Relaxed structures: amorphous Sb22Si19Ge12Te47

A learned potential made each cell by melting and quenching, and DFT then relaxed it at 0 K.

A cell of the glass, with its volume free (12 Ge, 22 Sb, 19 Si and 47 Te atoms), relaxed in r2SCAN+rVV10:
100
Lattice="14.816 0 0 0 14.816 0 0 0 14.816" pbc="T T T"
Te 14.269 2.187 0.348
Si 5.084 6.725 0.414
Si 7.962 13.441 0.395
Te 1.799 8.234 0.502
Ge 13.153 6.846 0.553
Te 7.861 9.711 0.732
Ge 5.28 9.085 0.889
Si 1.875 2.491 0.967
Te 10.322 4.109 1.216
Ge 10.826 6.637 1.329
Te 5.204 1.078 2.116
Sb 7.676 4.194 2.191
Te 3.539 12.051 2.184
Te 11.179 0.855 2.268
Ge 2.131 4.551 2.255
Te 14.415 11.635 2.325
Sb 0.309 6.593 2.422
Si 13.357 2.096 2.723
Te 4.508 5.6 2.664
Te 7.765 12.883 2.847
Sb 2.477 0.823 2.884
Ge 4 9.442 3.044
Si 5.357 13.604 3.188
Te 10.449 10.152 3.266
Si 10.067 7.543 3.466
Te 7.684 6.742 3.603
Sb 12.156 13.481 3.751
Te 13.296 4.326 3.878
Sb 13.282 9.465 3.884
Te 7.715 1.941 4.047
Ge 1.518 12.354 4.194
Sb 14.461 0.384 4.395
Sb 1.908 3.125 4.588
Te 6.022 9.884 4.794
Te 1.618 9.766 5.054
Te 11.291 6.917 5.533
Te 10.069 2.5 5.597
Te 4.867 13.934 5.625
Te 2.175 6.191 5.971
Te 10.063 13.658 6.029
Te 6.157 4.637 6.192
Sb 10.091 10.778 6.15
Sb 12.98 11.048 6.278
Si 4.891 11.466 6.339
Sb 13.019 1.828 6.422
Sb 3.58 3.883 6.915
Si 2.869 10.528 7.109
Sb 14.547 5.564 7.292
Te 0.862 13.888 7.79
Ge 10.295 8.1 7.936
Te 13.61 8.838 7.925
Sb 12.608 14.078 7.86
Si 9.495 2.366 8.061
Te 0.236 2.87 8.122
Te 7.625 7.907 8.145
Te 3.685 8.481 8.307
Te 6.416 11.71 8.331
Si 7.111 5.481 8.392
Te 7.378 1.09 8.45
Si 1.611 11.695 8.708
Si 9.184 4.477 9.066
Te 11.275 5.835 9.139
Si 0.042 10.212 9.646
Te 11.339 1.243 9.689
Sb 3.45 1.549 9.801
Ge 4.73 10.337 9.86
Te 0.515 5.712 10.01
Te 9.893 12.104 9.983
Te 5.296 5.396 10.193
Ge 3.031 11.978 10.621
Si 7.356 2.058 10.818
Si 5.244 2.998 11.013
Te 1.067 8.294 11.12
Ge 4 14.164 11.218
Si 10.105 14.297 11.223
Te 13.469 11.46 11.256
Te 9.122 3.733 11.474
Sb 6.46 13.11 11.479
Te 0.396 14.433 11.622
Sb 1.473 2.288 11.754
Te 5.769 8.998 11.822
Sb 12.914 8.247 11.949
Si 8.015 0.262 12.088
Te 9.793 8.136 12.052
Sb 8.676 10.823 12.273
Sb 1.974 10.897 12.818
Te 13.256 5.595 13.119
Te 11.649 14.136 13.21
Te 4.977 3.323 13.519
Si 3.498 14.357 13.574
Ge 4.503 10.326 13.697
Si 2.998 1.815 13.819
Te 3.033 6.18 13.854
Te 7.174 5.838 14.048
Sb 5.591 12.793 14.152
Sb 1.163 13.355 14.155
Te 8.174 1.045 14.494
Te 13.052 9.353 14.524
Sb 10.156 12.122 14.474
Ge 9.058 7.596 14.559

A cell of the glass, with its volume free (12 Ge, 22 Sb, 19 Si and 47 Te atoms), relaxed in r2SCAN+rVV10:
100
Lattice="14.7491 0 0 0 14.7491 0 0 0 14.7491" pbc="T T T"
Te 9.517 7.344 0.014
Si 8.365 11.481 0.005
Si 5.955 14.24 0.046
Sb 3.446 5.181 0.244
Si 9.705 0.049 0.468
Te 2.245 0.775 0.556
Sb 10.705 4.107 0.603
Ge 4.634 12.275 0.64
Te 11.633 1.493 1.151
Te 7.53 0.978 1.39
Te 5.959 5.328 1.496
Sb 6.463 10.475 1.498
Te 10.172 12.539 1.483
Te 0.508 11.561 1.658
Te 1.547 5.279 2.341
Ge 3.009 11.472 2.402
Te 3.495 8.881 2.756
Sb 11.785 8.929 2.811
Te 4.039 2.166 2.937
Te 12.032 6.12 3.127
Te 0.17 1.307 3.233
Sb 14.704 9.215 3.182
Te 8.75 3.957 3.35
Si 1.841 3.192 3.74
Te 8.183 8.188 3.681
Ge 5.96 3.989 3.878
Ge 4.702 14.646 4.482
Te 13.281 12.85 4.673
Te 7.116 13.255 4.687
Te 2.882 12.677 4.773
Sb 9.69 6.059 4.917
Te 10.408 1.109 5.148
Te 4.626 5.885 5.221
Sb 13.171 3.409 5.266
Sb 0.46 6.811 5.295
Si 13.839 10.403 5.373
Ge 0.689 14.488 5.449
Sb 11.552 9.163 5.69
Ge 6.483 2.444 5.848
Si 7.923 9.501 5.843
Te 9.303 11.619 5.843
Te 5.456 9.864 5.878
Ge 8.026 0.525 6.097
Sb 1.175 4.101 6.139
Te 4.285 1.245 6.727
Si 13.043 7.202 6.736
Te 2.236 8.42 6.906
Sb 11.82 14.133 6.885
Te 13.757 1.463 7.222
Te 11.98 5.02 7.426
Si 0.243 9.935 7.383
Te 7.645 4.084 7.473
Si 5.507 5.428 7.531
Sb 5.055 12.066 7.628
Te 8.619 8.075 7.837
Te 0.297 12.241 8.429
Si 13.691 8.407 8.607
Sb 8.599 14.602 8.706
Te 3.79 4.133 8.84
Ge 6.28 7.333 8.8
Te 7.362 11.655 9.248
Sb 3.306 10.536 9.422
Te 10.397 2.018 9.499
Te 11.855 9.947 9.451
Sb 14.599 4.092 9.82
Te 3.185 14.52 9.938
Si 4.975 8.726 10.297
Te 13.757 0.537 10.485
Te 6.733 1.142 10.457
Si 13.793 11.302 10.463
Sb 14.53 6.994 10.713
Te 7.342 5.94 10.777
Te 11.666 6.518 11.112
Si 3.869 12.395 11.179
Sb 4.943 4.637 11.365
Te 3.364 7.077 11.441
Te 8.828 9.339 11.373
Te 10.478 12.863 11.439
Si 1.348 0.607 11.462
Si 8.939 1.756 11.577
Sb 12.325 3.771 11.624
Ge 6.201 12.062 11.578
Si 12.958 13.18 11.635
Te 1.639 3.108 11.902
Te 0.567 9.939 11.872
Ge 6.316 9.623 12.084
Si 9.293 14.573 12.892
Te 8.83 3.759 13.067
Si 7.456 13.164 13.315
Sb 2.758 11.694 13.43
Ge 1.312 13.964 13.455
Te 4.445 1.135 13.613
Ge 11.901 7.544 13.605
Si 9.571 9.724 13.733
Te 12.078 10.124 13.693
Te 13.573 13.434 14.032
Sb 13.477 3.987 14.308
Sb 6.093 8.279 14.402
Te 14.173 6.719 14.505
Sb 3.186 8.134 14.683

A cell of the glass, with its volume free (12 Ge, 22 Sb, 19 Si and 47 Te atoms), relaxed in r2SCAN+rVV10:
100
Lattice="14.9393 0 0 0 14.9393 0 0 0 14.9393" pbc="T T T"
Te 7.281 1.641 0.287
Te 3.928 8.436 0.459
Te 4.158 12.882 0.471
Sb 9.068 4.947 0.604
Si 8.032 14.25 0.739
Te 3.232 3.988 0.804
Si 11.802 12.805 0.841
Te 12.033 10.33 0.947
Sb 8.178 9.724 1.162
Te 14.113 2.618 1.28
Te 0.54 11.701 1.368
Te 10.77 7.122 1.462
Te 0.199 6.645 1.686
Si 6.195 13.352 1.854
Si 1.001 4.25 2.013
Te 6.668 5.733 2.002
Si 13.748 13.396 2.097
Ge 12.301 4.887 2.262
Si 2.555 12.807 2.443
Sb 10.08 14.027 2.389
Te 10.13 3.213 2.559
Si 6.915 11.359 2.727
Si 14.59 0.569 2.809
Sb 2.269 0.403 3.169
Sb 8.578 7.912 3.374
Ge 12.491 9.892 3.58
Te 5.633 0.027 3.653
Si 8.797 12.226 3.798
Ge 3.972 6.867 3.906
Te 2.993 10.856 4.021
Te 1.801 3.826 4.347
Si 5.478 10.762 4.45
Te 12.949 12.512 4.401
Sb 7.482 3.806 4.561
Te 13.033 5.593 4.824
Te 9.999 10.189 4.8
Ge 13.69 1.334 4.905
Te 5.889 8.37 5.093
Te 11.092 1.287 5.227
Si 14.402 3.577 5.348
Te 5.054 4.974 5.579
Sb 7.776 13.899 5.593
Sb 9.587 5.468 5.686
Te 14.761 8.781 5.859
Te 2.428 0.008 5.98
Sb 2.043 7.061 6.007
Sb 0.373 11.539 6.292
Te 6.384 11.69 6.621
Sb 7.892 2.148 6.974
Sb 14.839 0.449 7.195
Sb 10.602 3.218 7.249
Sb 7.825 6.47 7.732
Te 9.913 13.75 7.671
Te 14.887 3.23 7.811
Ge 2.555 8.527 8.192
Te 13.115 11.496 8.184
Ge 6.962 4.076 8.529
Te 5.328 14.84 8.517
Te 4.356 3.717 8.642
Te 9.306 10.055 8.709
Te 5.084 8.401 8.798
Te 2.189 11.137 8.94
Te 11.943 7.108 9.021
Si 9.544 6.609 9.709
Sb 5.808 12.323 9.749
Te 1.184 7.025 9.899
Sb 8.782 12.517 9.89
Te 2.045 0.143 10.008
Te 11.908 0.324 9.963
Si 14.815 10.969 9.951
Si 7.726 3.594 10.752
Si 9.089 8.68 10.779
Ge 5.372 0.764 10.989
Si 14.741 8.806 10.982
Si 4.396 3.034 11.063
Te 8.109 1.131 11.191
Te 9.962 4.619 11.209
Sb 11.699 12.719 11.201
Si 12.671 7.745 11.368
Sb 4.78 7.873 11.517
Ge 0.332 0.104 11.903
Sb 13.165 1.793 11.946
Te 2.07 3.415 11.996
Te 7.025 9.617 12.079
Te 14.507 12.398 12.103
Te 5.038 13.453 12.254
Te 6.027 4.393 12.463
Te 10.859 9.098 12.561
Te 13.299 5.761 12.856
Sb 3.363 10.008 13.063
Te 0.622 9.101 13.434
Ge 9.175 2.404 13.515
Ge 2.986 5.577 13.496
Te 8.611 12.971 13.57
Si 11.09 13.559 13.656
Ge 3.363 1.794 13.885
Ge 0.644 6.468 14.018
Sb 11.516 1.083 14.222
Te 1.393 0.064 14.306
Sb 6.581 7.671 14.797

A cell of the glass, with its volume free (12 Ge, 22 Sb, 19 Si and 47 Te atoms), relaxed in r2SCAN+rVV10:
100
Lattice="14.7361 0 0 0 14.7361 0 0 0 14.7361" pbc="T T T"
Si 11.761 2.913 0.028
Sb 4.565 5.719 0.126
Ge 7.264 5.75 0.315
Si 8.92 11.346 0.326
Te 3.047 13.391 0.62
Te 11.687 8.539 0.704
Te 9.816 1.574 0.905
Si 12.473 10.898 0.921
Te 2.855 8.475 1.136
Si 13.662 2.398 1.335
Ge 3.591 2.149 1.455
Te 7.615 8.092 1.54
Si 11.049 14.215 1.5
Si 5.366 12.97 1.586
Te 13.551 14.623 1.56
Te 6.187 0.574 2.141
Sb 0.76 6.871 2.198
Si 4.075 4.448 2.345
Ge 2.434 10.721 2.7
Te 8.956 11.075 2.89
Te 13.417 11.002 3.237
Te 13.571 3.977 3.323
Te 5.044 11.199 3.34
Si 9.911 13.377 3.398
Te 8.168 4.102 3.451
Si 2.432 5.488 3.638
Ge 8.021 0.004 3.907
Te 2.018 1.345 3.965
Si 5.737 4.602 4.01
Te 10.957 6.962 4.109
Si 1.165 3.673 4.403
Te 5.772 7.121 4.57
Sb 14.113 0.354 4.869
Ge 11.29 10.573 4.907
Ge 8.592 2.079 5.096
Te 2.193 9.377 5.134
Si 3.327 7.054 5.258
Sb 11.286 2.361 5.425
Sb 13.446 7.447 5.358
Te 0.649 12.698 5.647
Te 11.087 13.267 5.624
Ge 10.579 4.985 5.903
Te 6.56 13.871 5.907
Sb 4.766 3.278 6.074
Si 6.726 1.604 6.528
Ge 3.608 11.467 6.522
Sb 8.206 10.592 6.696
Te 0.825 4.026 6.859
Te 12.989 9.767 6.982
Si 14.481 1.734 7.094
Te 8.714 7.876 7.204
Te 12.514 5.894 7.621
Te 5.557 9.779 7.598
Te 8.723 4.27 7.714
Sb 5.999 5.382 7.67
Te 3.112 6.714 7.732
Si 0.593 13.07 8.136
Te 12.18 2.043 8.158
Te 1.709 0.652 8.419
Sb 11.053 8.247 8.706
Ge 6.755 1.571 8.925
Te 2.062 11.173 8.881
Te 9.713 11.374 8.949
Te 13.024 13.046 9.001
Te 5.169 14.155 9.443
Sb 0.6 8.028 9.711
Te 8.919 0.509 9.913
Sb 5.788 3.764 10.108
Te 10.504 5.251 10.197
Ge 5.752 10.002 10.313
Te 0.457 5.216 10.36
Te 5.685 7.37 10.671
Sb 0.271 1.709 10.824
Si 7.231 13.585 10.83
Sb 8.064 11.118 11.225
Te 13.121 8.739 11.487
Ge 13.744 11.931 11.476
Sb 8.224 4.158 11.664
Sb 3.681 11.203 11.676
Sb 3.108 2.533 11.917
Sb 2.542 8.444 11.951
Te 12.355 2.476 12.342
Sb 12.516 5.416 12.27
Te 11.376 13.092 12.317
Te 9.366 8.094 12.356
Sb 2.518 5.399 12.481
Te 0.607 14.191 12.471
Ge 7.318 6.505 12.619
Sb 3.488 14.342 12.685
Te 6.859 14.362 13.24
Sb 0.257 8.613 13.712
Te 5.526 10.138 13.687
Te 5.355 3.072 13.994
Te 14.697 11.293 14.444
Sb 0.323 5.339 14.451
Si 6.735 12.177 14.568
Te 1.113 2.595 14.702
Te 10.757 5.183 14.672
Si 9.283 9.041 14.68
Si 10.949 12.454 14.709

A cell of the glass, with its volume free (12 Ge, 22 Sb, 19 Si and 47 Te atoms), relaxed in r2SCAN+rVV10:
100
Lattice="14.7919 0 0 0 14.7919 0 0 0 14.7919" pbc="T T T"
Te 2.396 8.895 0.25
Si 14.593 3.861 0.383
Te 4.915 12.307 0.542
Sb 13.747 9.614 0.749
Si 9.615 14.209 0.945
Ge 6.153 0.296 1.14
Te 8.728 1.836 1.137
Te 12.161 3.628 1.052
Sb 7.495 5.176 1.083
Te 1.09 12.794 1.313
Si 8.662 7.468 1.409
Si 12.247 6.152 1.496
Te 12.077 14.325 1.45
Ge 2.911 10.908 1.763
Sb 11.075 9.836 1.867
Te 3.987 1.7 2.061
Te 1.257 4.97 2.146
Sb 6.946 9.252 2.401
Si 10.629 7.357 2.694
Si 14.001 6.208 3.046
Te 4.98 7.331 3.082
Te 8.721 13.162 3.091
Sb 14.781 8.682 3.348
Te 0.014 1.405 3.732
Ge 10.876 14.444 3.777
Sb 2.161 14.288 4.04
Te 10.602 2.307 4.288
Ge 3.283 10.785 4.267
Te 5.155 12.571 4.325
Te 6.57 1.617 4.77
Te 8.305 9.033 4.937
Te 8.278 5.132 5.008
Te 12.617 9.384 5.009
Te 13.011 5.259 5.15
Ge 10.959 7.159 5.183
Ge 4.095 8.586 5.215
Te 1.126 11.861 5.297
Te 12.374 13.585 5.699
Si 8.556 2.722 5.846
Te 4.128 4.748 5.751
Sb 13.081 1.596 5.948
Sb 2.268 6.858 6.341
Te 2.87 1.036 6.424
Ge 6.287 8.248 6.382
Si 6.343 5.79 6.538
Ge 5.36 0.109 6.602
Te 8.205 12.634 6.858
Sb 5.381 12.238 7.326
Te 0.509 4.319 7.851
Sb 9.35 10.301 7.87
Si 8.796 3.157 8.181
Te 13.435 11.351 8.177
Sb 2.447 13.404 8.223
Te 10.281 14.692 8.227
Te 13.118 7.504 8.303
Te 11.224 3.841 8.526
Si 7.335 5.002 8.568
Te 14.26 0.971 8.802
Te 5.746 1.605 8.785
Sb 6.941 9.063 8.838
Sb 3.125 3.964 8.945
Te 2.925 10.433 8.901
Sb 3.452 6.987 9.03
Te 8.843 6.921 9.273
Si 11.827 1.509 9.494
Si 14.414 5.84 9.699
Sb 8.354 1.242 9.894
Si 13.345 9.473 9.868
Sb 14.64 13.156 9.952
Te 6.113 12.501 10.407
Sb 3.871 14.678 10.526
Si 1.394 7.048 10.623
Te 6.063 4.469 10.726
Te 9.408 10.607 10.762
Si 4.14 11.091 11.015
Te 2.213 2.32 11.211
Te 13.247 4.531 11.52
Te 0.43 9.19 11.545
Si 11.735 9.963 11.494
Ge 10.579 13.467 11.521
Te 11.642 1.24 12.012
Te 4.704 8.88 11.982
Sb 7.362 6.56 12.161
Te 2.308 12.587 12.26
Te 12.744 12.076 12.541
Sb 11.213 7.664 12.658
Te 2.127 5.951 12.774
Sb 8.55 2.03 13.094
Te 5.771 0.897 13.195
Ge 3.947 2.926 13.253
Si 14.543 5.49 13.476
Sb 9.23 4.864 13.58
Te 8.779 13.171 13.635
Te 5.314 6.125 14.322
Sb 9.402 9.135 14.329
Ge 13.173 7.278 14.398
Si 2.925 13.652 14.528
Si 2.828 1.256 14.635
Te 0.285 1.436 14.62
Ge 5.077 8.869 14.65

A cell of the glass, with its volume free (12 Ge, 22 Sb, 19 Si and 47 Te atoms), relaxed in r2SCAN+rVV10:
100
Lattice="14.9206 0 0 0 14.9206 0 0 0 14.9206" pbc="T T T"
Te 12.094 6.575 0.153
Te 3.102 11.889 0.221
Te 5.189 4.198 0.319
Si 5.731 6.679 0.267
Sb 7.078 11.052 0.3
Te 8.219 7.092 0.549
Te 13.883 10.229 0.46
Sb 6.627 13.92 0.485
Te 3.181 1.261 0.862
Te 9.782 10.872 1.196
Sb 9.4 3.358 1.358
Si 2.097 8.045 1.422
Si 10.229 0.864 1.54
Te 14.832 3.889 1.478
Ge 1.355 10.374 1.578
Ge 4.138 13.889 1.648
Si 13.419 8.091 1.759
Ge 4.453 7.857 1.917
Sb 14.347 14.539 1.868
Ge 12.283 4.494 2.017
Ge 6.84 3.539 2.252
Si 8.485 14.372 2.295
Sb 5.331 10.317 2.542
Si 12.062 0.432 2.952
Sb 0.436 6.815 3.01
Si 9.643 12.512 3.094
Te 3.238 4.509 3.748
Te 7.235 5.66 3.738
Te 1.105 0.942 3.839
Si 4.815 6.475 3.844
Sb 12.033 9.016 3.76
Si 0.562 11.022 3.752
Te 5.63 1.79 3.894
Te 7.636 9.244 3.862
Ge 13.92 12.85 3.908
Si 11.575 13.372 4.125
Si 7.504 0.116 4.314
Sb 3.507 14.135 4.261
Sb 12.442 2.479 4.506
Te 11.565 6.301 4.454
Si 8.367 11.483 4.747
Sb 14.675 8.922 4.989
Te 2.662 11.51 5.043
Te 9.721 2.969 5.171
Te 6.297 12.98 5.268
Te 4.388 7.659 5.999
Sb 0.053 14.217 6.021
Si 8.904 0.718 6.085
Sb 3.152 4.739 6.598
Te 14.852 5.083 6.558
Sb 10.887 13.993 6.618
Te 9.611 10.73 6.716
Si 12.659 6.315 6.83
Sb 6.887 9.234 6.868
Sb 12.913 1.074 6.951
Te 2.054 2.165 7.092
Te 6.03 3.954 7.133
Te 8.581 6.988 7.269
Sb 5.232 1.304 7.786
Te 12.58 8.622 7.864
Te 1.757 9.268 7.987
Si 7.78 0.739 8.224
Te 2.928 13.504 8.201
Te 11.352 4.874 8.404
Te 13.745 12.243 8.507
Te 7.567 13.306 9.136
Sb 14.681 3.925 9.202
Sb 3.572 10.972 9.32
Si 5.774 5.095 9.445
Si 7.395 6.795 9.475
Ge 14.633 9.782 9.621
Si 0.868 13.219 9.616
Te 9.62 1.716 9.708
Te 3.405 5.939 9.711
Te 6.168 8.943 9.737
Sb 10.289 13.873 9.902
Ge 11.931 7.015 10.071
Ge 2.351 3.534 10.172
Ge 4.412 2.008 10.259
Te 0.302 0.637 10.363
Te 10.634 10.504 10.519
Te 14.583 6.337 10.706
Te 6.261 3.525 11.287
Te 8.958 6.093 11.378
Te 1.645 11.541 11.381
Ge 12.834 14.856 11.393
Te 4.292 14.892 11.873
Te 8.432 10.383 12.383
Te 2.144 3.481 12.92
Te 5.266 7.668 12.901
Te 13.88 12.893 12.89
Te 9.735 13.7 12.923
Ge 7.879 7.847 12.98
Sb 11.525 11.373 13.083
Sb 1.931 0.654 13.28
Te 12.837 1.78 13.396
Te 8.716 2.509 13.663
Sb 14.587 5.185 13.824
Te 1.648 7.305 13.941
Si 10.598 0.897 14.136
